Relaxed structures: I-42d CuPN2(110) on F-43m InP(110)

4 cells of CuPN2(110) on 4 of InP(110), with [3-3-1] along [1-1-1]; the film is strained by +3.3% and −1.7% in the plane and −0.3% along its normal. The learned potential PET-MAD placed the film on the substrate, for up to three pairs of terminations. DFT then relaxed up to 6 Å on each side of the interface, with the rest of the substrate held and the rest of the film rigid, and the same atoms of each slab alone.

The interface (48 Cu, 44 In, 96 N and 92 P atoms), relaxed in r2SCAN+rVV10:
280
Lattice="8.3241 5.886 0 -8.3241 5.886 0 0 0 53.76" pbc="T T F"
P -2.083 4.235 6.532
P 2.079 4.235 6.532
P -2.083 10.121 6.532
P 2.079 10.121 6.532
In -4.165 5.468 7.193
In -0.003 5.468 7.193
In 4.159 5.468 7.193
In -0.003 11.354 7.193
In -2.079 2.93 8.752
In 2.084 2.93 8.752
In -2.079 8.816 8.752
In 2.084 8.816 8.752
P 0.002 1.466 8.852
P -4.16 7.352 8.852
P 0.002 7.352 8.852
P 4.164 7.352 8.852
P -2.08 4.383 10.886
P 2.082 4.383 10.886
In -4.16 5.865 10.946
In 0.002 5.865 10.946
In 4.164 5.865 10.946
P -2.08 10.269 10.886
P 2.082 10.269 10.886
In 0.002 11.752 10.946
P 0 1.472 12.992
In -2.081 2.943 12.992
In 2.081 2.943 12.992
P -4.162 7.357 12.992
P 0 7.358 12.992
P 4.162 7.357 12.992
In -2.081 8.829 12.992
In 2.081 8.829 12.992
In 0 0 15.073
P -6.243 4.414 15.073
P -2.081 4.415 15.073
P 2.081 4.415 15.073
P 6.243 4.414 15.073
In -4.162 5.886 15.073
In 0 5.886 15.073
In 4.162 5.886 15.073
P 0 1.472 17.154
In -2.081 2.943 17.154
In 2.081 2.943 17.154
P -4.162 7.357 17.154
P 0 7.358 17.154
P 4.162 7.357 17.154
In -2.081 8.829 17.154
In 2.081 8.829 17.154
In 0 0 19.235
P -6.243 4.414 19.235
P -2.081 4.415 19.235
P 2.081 4.415 19.235
P 6.243 4.414 19.235
In -4.162 5.886 19.235
In 0 5.886 19.235
In 4.162 5.886 19.235
P 0 1.472 21.316
In -2.081 2.943 21.316
In 2.081 2.943 21.316
P -4.162 7.357 21.316
P 0 7.358 21.316
P 4.162 7.357 21.316
In -2.081 8.829 21.316
In 2.081 8.829 21.316
P 2.033 4.535 23.25
In -4.151 5.763 23.357
In -0.104 5.925 23.403
In 4.178 5.892 23.381
In 8.271 5.865 23.369
P -2.102 10.272 23.43
P 2.026 10.284 23.413
P -2.076 4.317 23.509
In 2.066 2.822 25.049
P -0.04 1.441 25.441
P -4.138 7.34 25.357
P 4.1 7.425 25.405
P -0.058 7.361 25.521
In 2.018 8.832 25.533
In -2.147 8.871 25.584
In -2.096 2.927 25.743
P 2.144 3.963 27.244
In 0.147 5.503 27.206
P -6.015 4.712 27.366
In 3.759 5.915 27.389
In -0.017 11.674 27.484
P 5.999 4.69 27.565
In -4.6 7.33 27.841
P -1.738 4.097 28.057
Cu 1.287 3.099 29.143
N -0.769 3.123 29.192
N -2.42 10.05 29.21
Cu -2.719 5.583 29.396
Cu 3.333 7.519 29.413
N 1.501 7.609 29.378
P -1.651 1.684 29.467
P -5.742 4.903 29.564
N -4.642 6.072 29.574
P 0.518 6.356 29.581
P -3.675 9.022 29.615
Cu -0.529 10.024 29.729
N -3.21 2.277 29.863
N -7.322 5.402 29.91
N -1.064 6.817 29.916
N 3.215 3.867 29.971
N -5.242 3.804 30.778
N 1.048 5.283 30.847
N -1.052 0.976 30.918
Cu 5.676 5.502 31.016
N -3.107 8.255 30.997
P -3.671 3.249 31.109
Cu -0.58 3.987 31.061
P 0.471 0.402 31.195
P 2.609 4.763 31.165
P -1.577 7.662 31.197
Cu 1.507 8.438 31.169
Cu -4.779 6.996 31.292
N 1.515 1.639 31.418
N -2.646 4.501 31.395
N 3.64 6.004 31.437
N -0.523 8.904 31.489
N 2.555 3.825 32.541
N -1.589 6.69 32.54
N 4.608 8.238 32.503
N 0.48 11.168 32.523
Cu -5.798 4.714 32.615
Cu -1.639 1.815 32.681
P -2.643 5.447 32.748
Cu 0.491 6.179 32.651
Cu -3.702 9.14 32.713
P 1.523 2.573 32.759
P 3.609 6.958 32.752
P -0.557 9.913 32.785
N -0.021 3.146 33.006
N 6.229 4.609 33.003
N -4.182 6.031 33.028
N 2.058 7.534 33.015
N 2.064 1.657 34.04
N -2.102 4.572 34.04
N 4.155 6.086 34.05
N -0.014 9.018 34.066
P -0.563 4.013 34.295
P 5.68 5.487 34.29
P -4.728 6.953 34.293
P 1.517 8.428 34.3
Cu 0.441 0.336 34.377
Cu -3.726 3.257 34.365
Cu 2.53 4.743 34.376
Cu -1.645 7.66 34.364
N 0.471 5.262 34.559
N 6.714 6.734 34.559
N -3.691 8.205 34.559
N 2.552 9.677 34.559
N -0.57 3.053 35.634
N 5.673 4.524 35.634
N -4.732 5.996 35.634
N 1.511 7.468 35.634
Cu 1.482 2.523 35.831
Cu -2.68 5.466 35.831
Cu 3.563 6.938 35.831
Cu -0.599 9.881 35.831
P -1.609 1.806 35.895
P 4.634 3.278 35.895
P -5.771 4.749 35.895
P 0.472 6.221 35.895
N -3.149 2.374 36.162
N 3.094 3.845 36.162
N -7.311 5.317 36.162
N -1.068 6.788 36.162
N -1.064 0.902 37.167
N -5.226 3.845 37.167
N 1.017 5.316 37.167
N -3.145 8.259 37.167
P 0.474 0.335 37.435
P -3.688 3.278 37.435
P 2.555 4.75 37.435
P -1.607 7.693 37.435
Cu -0.595 3.995 37.495
Cu 5.648 5.466 37.495
Cu -4.757 6.938 37.495
Cu 1.486 8.409 37.495
N 1.512 1.583 37.695
N -2.65 4.526 37.695
N 3.593 5.998 37.695
N -0.569 8.941 37.695
N 2.552 3.789 38.771
N -1.61 6.732 38.771
N 4.633 8.203 38.771
N 0.471 11.146 38.771
Cu -1.64 1.787 38.968
P 1.513 2.542 39.032
Cu 4.603 3.259 38.968
Cu -5.802 4.73 38.968
P -2.649 5.485 39.032
Cu 0.441 6.202 38.968
P 3.594 6.957 39.032
P -0.568 9.9 39.032
N -0.027 3.11 39.298
N 6.216 4.581 39.298
N -4.189 6.053 39.298
N 2.054 7.524 39.298
N 2.058 1.637 40.303
N -2.104 4.58 40.303
N 4.139 6.052 40.303
N -0.023 8.995 40.303
Cu 0.446 0.316 40.632
Cu -3.716 3.259 40.632
P -0.567 4.014 40.571
Cu 2.527 4.731 40.632
P 5.676 5.485 40.571
P -4.729 6.957 40.571
Cu -1.635 7.674 40.632
P 1.514 8.428 40.571
N 0.471 5.262 40.832
N 6.714 6.734 40.832
N -3.691 8.205 40.832
N 2.552 9.677 40.832
N -0.57 3.053 41.907
N 5.673 4.524 41.907
N -4.732 5.996 41.907
N 1.511 7.468 41.907
Cu 1.482 2.523 42.104
Cu -2.68 5.466 42.104
Cu 3.563 6.938 42.104
Cu -0.599 9.881 42.104
P -1.609 1.806 42.168
P 4.634 3.278 42.168
P -5.771 4.749 42.168
P 0.472 6.221 42.168
N -3.148 2.377 42.406
N 3.095 3.849 42.406
N -7.31 5.32 42.406
N -1.067 6.792 42.406
N -1.066 0.924 43.455
N -5.228 3.867 43.455
N 1.015 5.339 43.455
N -3.147 8.282 43.455
P -3.695 3.266 43.69
P 2.548 4.738 43.69
P -7.857 6.209 43.69
P -1.614 7.681 43.69
Cu -0.589 4.02 43.777
Cu 5.654 5.491 43.777
Cu -4.751 6.963 43.777
Cu 1.492 8.434 43.777
N 1.517 1.566 43.925
N -2.645 4.509 43.925
N 3.598 5.98 43.925
N -0.564 8.923 43.925
N 2.537 3.788 45.015
N -1.625 6.731 45.015
N 4.618 8.202 45.015
N 0.456 11.145 45.015
P 1.518 2.528 45.277
P -2.644 5.471 45.277
P 3.599 6.943 45.277
P -0.563 9.886 45.277
Cu -1.695 1.74 45.414
Cu -5.857 4.683 45.414
Cu 0.386 6.154 45.414
Cu -3.776 9.097 45.414
N -0.062 3.007 45.554
N 6.181 4.478 45.554
N -4.224 5.95 45.554
N 2.019 7.421 45.554
P -0.424 4.363 46.44
P 5.819 5.835 46.44
P -4.586 7.306 46.44
P 1.657 8.778 46.44
N 2.105 1.648 46.54
N -2.057 4.591 46.54
N 4.186 6.062 46.54
N 0.024 9.005 46.54
Cu 0.398 0.738 46.982
Cu -3.764 3.681 46.982
Cu 2.479 5.153 46.982
Cu -1.683 8.096 46.982
N 0.616 5.15 47.263
N 6.859 6.622 47.263
N -3.546 8.093 47.263
N 2.697 9.565 47.263

The strained slab of I-42d CuPN2(110) alone (48 Cu, 96 N and 48 P atoms), relaxed in r2SCAN+rVV10:
192
Lattice="8.3241 5.886 0 -8.3241 5.886 0 0 0 32" pbc="T T F"
N -0.43 2.918 6.895
N 5.813 4.39 6.895
N -4.592 5.861 6.895
N 1.651 7.333 6.895
Cu 1.435 2.965 7.134
Cu -2.727 5.908 7.134
Cu 3.516 7.38 7.134
Cu -0.646 10.323 7.134
N -3.118 2.379 7.654
N 3.125 3.85 7.654
N -7.28 5.322 7.654
N -1.037 6.793 7.654
P -1.481 2.16 7.754
P 4.762 3.631 7.754
P -5.643 5.103 7.754
P 0.6 6.574 7.754
N -1.116 0.804 8.653
N -5.278 3.747 8.653
Cu -0.656 3.948 8.75
N 0.966 5.218 8.653
Cu 5.587 5.42 8.75
Cu -4.818 6.891 8.75
N -3.197 8.161 8.653
Cu 1.425 8.363 8.75
P -3.704 3.245 8.934
P 2.539 4.717 8.934
P -7.866 6.188 8.934
P -1.623 7.66 8.934
N 1.476 1.549 9.215
N -2.686 4.492 9.215
N 3.557 5.963 9.215
N -0.605 8.906 9.215
N 2.527 3.751 10.279
N -1.635 6.694 10.28
N 4.608 8.166 10.28
N 0.446 11.109 10.28
Cu -1.661 1.819 10.471
P 1.483 2.507 10.532
Cu 4.582 3.291 10.471
Cu -5.824 4.762 10.471
P -2.679 5.45 10.532
Cu 0.419 6.234 10.471
P 3.564 6.922 10.532
P -0.598 9.865 10.532
N -0.047 3.115 10.774
N 6.196 4.586 10.774
N -4.209 6.058 10.774
N 2.034 7.529 10.774
N 2.042 1.633 11.82
N -2.12 4.576 11.82
N 4.123 6.048 11.82
N -0.039 8.991 11.82
Cu -3.744 3.234 12.134
P -0.587 3.994 12.063
Cu 2.499 4.705 12.134
P 5.656 5.465 12.063
Cu -7.906 6.177 12.134
P -4.749 6.937 12.063
Cu -1.663 7.648 12.134
P 1.494 8.408 12.063
N 0.452 5.242 12.325
N 6.696 6.713 12.325
N -3.71 8.185 12.325
N 2.533 9.656 12.325
N -0.589 3.033 13.4
N 5.654 4.504 13.4
N -4.751 5.976 13.4
N 1.492 7.447 13.4
Cu 1.463 2.503 13.597
Cu -2.699 5.446 13.597
Cu 3.544 6.917 13.597
Cu -0.618 9.86 13.597
P -1.628 1.786 13.661
P -5.79 4.729 13.661
P 0.453 6.2 13.661
P -3.709 9.143 13.661
N -3.167 2.353 13.927
N 3.075 3.825 13.927
N -7.33 5.296 13.927
N -1.087 6.768 13.927
N -1.083 0.881 14.933
N -5.245 3.824 14.933
N 0.998 5.296 14.933
N -3.164 8.239 14.933
P -3.707 3.258 15.201
P 2.536 4.729 15.201
P -7.869 6.201 15.201
P -1.626 7.672 15.201
Cu -0.614 3.974 15.261
Cu 5.63 5.446 15.261
Cu -4.776 6.917 15.261
Cu 1.467 8.389 15.261
N 1.493 1.563 15.461
N -2.669 4.506 15.461
N 3.574 5.977 15.461
N -0.588 8.92 15.461
N 2.533 3.768 16.536
N -1.629 6.711 16.536
N 4.614 8.183 16.536
N 0.452 11.126 16.536
Cu -1.659 1.767 16.733
Cu -5.821 4.71 16.733
Cu 0.422 6.181 16.733
Cu -3.74 9.124 16.733
P 1.494 2.522 16.797
P -2.668 5.465 16.797
P 3.575 6.936 16.797
P -0.587 9.879 16.797
N -0.046 3.089 17.064
N 6.197 4.561 17.064
N -4.208 6.032 17.064
N 2.035 7.504 17.064
N 2.039 1.617 18.069
N -2.123 4.56 18.069
N 4.12 6.032 18.069
N -0.042 8.975 18.069
P -0.585 3.993 18.337
P 5.658 5.465 18.337
P -4.747 6.936 18.337
P 1.496 8.408 18.337
Cu -3.735 3.239 18.397
Cu 2.508 4.71 18.397
Cu -7.897 6.182 18.397
Cu -1.654 7.653 18.397
N 0.452 5.242 18.598
N 6.696 6.713 18.598
N -3.71 8.185 18.598
N 2.533 9.656 18.598
N -0.589 3.033 19.673
N 5.654 4.504 19.673
N -4.751 5.976 19.673
N 1.492 7.447 19.673
P -1.628 1.786 19.934
Cu 1.463 2.503 19.87
P -5.79 4.729 19.934
Cu -2.699 5.446 19.87
P 0.453 6.2 19.934
Cu 3.544 6.917 19.87
P -3.709 9.143 19.934
Cu -0.618 9.86 19.87
N -3.167 2.357 20.172
N 3.076 3.828 20.172
N -7.329 5.3 20.172
N -1.086 6.771 20.172
N -1.085 0.904 21.221
N -5.247 3.847 21.221
N 0.996 5.318 21.221
N -3.166 8.261 21.221
P -3.713 3.246 21.456
Cu -0.608 3.999 21.543
P 2.53 4.717 21.456
Cu 5.635 5.471 21.543
P -7.875 6.189 21.456
Cu -4.77 6.942 21.543
P -1.632 7.66 21.456
Cu 1.473 8.414 21.543
N 1.498 1.545 21.691
N -2.664 4.488 21.691
N 3.579 5.96 21.691
N -0.583 8.903 21.691
N 2.518 3.767 22.78
N -1.644 6.71 22.78
N 4.599 8.182 22.78
N 0.437 11.125 22.78
P 1.499 2.508 23.042
P -2.663 5.451 23.042
P 3.58 6.922 23.042
P -0.582 9.865 23.042
Cu -1.714 1.719 23.18
Cu -5.876 4.662 23.18
Cu 0.367 6.134 23.18
Cu -3.795 9.077 23.18
N -0.081 2.986 23.32
N 6.162 4.458 23.32
N -4.243 5.929 23.32
N 2 7.401 23.32
P -0.443 4.343 24.206
P 5.8 5.814 24.206
P -4.605 7.286 24.206
P 1.638 8.757 24.206
N 2.086 1.627 24.305
N -2.076 4.57 24.305
N 4.167 6.042 24.305
N 0.005 8.985 24.305
Cu 0.379 0.718 24.748
Cu -3.783 3.661 24.748
Cu 2.46 5.132 24.748
Cu -1.702 8.075 24.748
N 0.597 5.13 25.029
N 6.841 6.601 25.029
N -3.564 8.073 25.029
N 2.679 9.544 25.029
